Relaxed structures: Fm-3m CaSe(100) on P-421m BaTe3(001)

4 cells of CaSe(100) on 1 of BaTe3(001), with [01-1] along [100]; the film is strained by −4.8% and −4.8% in the plane and +1.4% along its normal. The learned potential PET-MAD placed the film on the substrate, for up to three pairs of terminations. DFT then relaxed up to 6 Å on each side of the interface, with the rest of the substrate held and the rest of the film rigid, and the same atoms of each slab alone.

The interface (10 Ba, 28 Ca, 28 Se and 30 Te atoms), relaxed in r2SCAN+rVV10:
96
Lattice="7.9709 0 0 0 7.9709 0 0 0 57.6" pbc="T T F"
Te 6.367 2.402 7.21
Te 1.576 5.581 7.211
Te 7.957 3.99 8.861
Ba 7.967 0.017 9.296
Ba 3.975 4.002 9.296
Te 3.991 0.011 10.067
Te 2.314 1.675 11.56
Te 6.323 2.346 11.602
Te 1.638 5.632 11.601
Te 5.655 6.306 11.558
Te 0 3.985 13.226
Ba 0 0 13.763
Ba 3.985 3.985 13.763
Te 3.985 0 14.3
Te 2.385 1.601 15.96
Te 6.37 2.385 15.992
Te 1.601 5.586 15.992
Te 5.586 6.37 15.96
Te 0 3.985 17.652
Ba 0 0 18.189
Ba 3.985 3.985 18.189
Te 3.985 0 18.727
Te 2.385 1.601 20.387
Te 6.37 2.385 20.418
Te 1.601 5.586 20.418
Te 5.586 6.37 20.387
Te 0 3.985 22.078
Ba 0 0 22.616
Ba 3.985 3.985 22.616
Te 3.985 0 23.153
Te 2.365 1.613 24.776
Te 5.598 6.35 24.776
Te 6.324 2.338 24.909
Te 1.643 5.628 24.874
Te 0.007 3.993 26.41
Ba 3.958 3.974 27.111
Ba 7.958 7.944 27.111
Te 3.972 7.95 27.652
Te 2.27 1.676 29.091
Te 5.668 6.25 29.095
Se 7.933 3.977 32.119
Se 3.947 3.978 32.31
Se 7.933 7.963 32.31
Ca 1.967 1.973 32.393
Ca 5.929 5.982 32.395
Se 3.948 7.962 32.383
Ca 5.938 1.983 32.45
Ca 1.956 5.972 32.452
Ca 3.947 3.978 35.327
Ca 7.932 3.978 35.316
Ca 3.947 7.963 35.346
Ca 7.932 7.963 35.327
Se 1.948 1.991 35.36
Se 5.945 1.991 35.367
Se 1.948 5.965 35.367
Se 5.945 5.965 35.361
Ca 1.954 1.985 38.349
Ca 5.94 1.985 38.349
Se 3.947 3.978 38.349
Se 7.932 3.978 38.349
Ca 1.954 5.97 38.349
Ca 5.94 5.97 38.349
Se 3.947 7.963 38.349
Se 7.932 7.963 38.349
Se 1.954 1.985 41.351
Se 5.94 1.985 41.351
Ca 3.947 3.978 41.351
Ca 7.932 3.978 41.351
Se 1.954 5.97 41.351
Se 5.94 5.97 41.351
Ca 3.947 7.963 41.351
Ca 7.932 7.963 41.351
Ca 1.954 1.985 44.353
Ca 5.94 1.985 44.353
Se 3.947 3.978 44.353
Se 7.932 3.978 44.353
Ca 1.954 5.97 44.353
Ca 5.94 5.97 44.353
Se 3.947 7.963 44.353
Se 7.932 7.963 44.353
Se 1.954 1.985 47.327
Se 5.94 1.985 47.327
Se 1.954 5.97 47.327
Se 5.94 5.97 47.327
Ca 3.947 3.978 47.369
Ca 7.933 3.978 47.369
Ca 3.947 7.963 47.369
Ca 7.933 7.963 47.369
Ca 1.955 1.985 50.266
Ca 5.941 1.985 50.266
Ca 1.955 5.97 50.266
Ca 5.941 5.97 50.266
Se 3.949 3.977 50.401
Se 7.934 3.977 50.401
Se 3.949 7.963 50.401
Se 7.934 7.963 50.401

The strained slab of Fm-3m CaSe(100) alone (28 Ca and 28 Se atoms), relaxed in r2SCAN+rVV10:
56
Lattice="7.9709 0 0 0 7.9709 0 0 0 32" pbc="T T F"
Se 3.945 3.978 6.953
Se 7.931 3.978 6.953
Se 3.945 7.964 6.953
Se 7.931 7.964 6.953
Ca 1.952 1.986 7.087
Ca 5.938 1.986 7.087
Ca 1.952 5.971 7.087
Ca 5.938 5.971 7.087
Se 1.952 1.986 10.022
Se 5.937 1.986 10.022
Ca 3.944 3.979 9.975
Ca 7.929 3.979 9.975
Se 1.952 5.972 10.022
Se 5.937 5.972 10.022
Ca 3.944 7.964 9.975
Ca 7.929 7.964 9.975
Ca 1.953 1.987 12.994
Ca 5.939 1.987 12.994
Se 3.946 3.98 12.994
Se 7.932 3.98 12.994
Ca 1.953 5.973 12.994
Ca 5.939 5.973 12.994
Se 3.946 7.965 12.994
Se 7.932 7.965 12.994
Se 1.953 1.987 15.996
Se 5.939 1.987 15.996
Ca 3.946 3.98 15.996
Ca 7.932 3.98 15.996
Se 1.953 5.973 15.996
Se 5.939 5.973 15.996
Ca 3.946 7.965 15.996
Ca 7.932 7.965 15.996
Ca 1.953 1.987 18.998
Ca 5.939 1.987 18.998
Se 3.946 3.98 18.998
Se 7.932 3.98 18.998
Ca 1.953 5.973 18.998
Ca 5.939 5.973 18.998
Se 3.946 7.965 18.998
Se 7.932 7.965 18.998
Se 1.953 1.987 21.973
Se 5.939 1.987 21.973
Ca 3.946 3.98 22.015
Ca 7.932 3.98 22.015
Se 1.953 5.973 21.973
Se 5.939 5.973 21.973
Ca 3.946 7.966 22.015
Ca 7.932 7.966 22.015
Ca 1.955 1.987 24.911
Ca 5.94 1.987 24.911
Ca 1.955 5.973 24.911
Ca 5.94 5.973 24.911
Se 3.948 3.98 25.047
Se 7.934 3.98 25.047
Se 3.948 7.965 25.047
Se 7.934 7.965 25.047
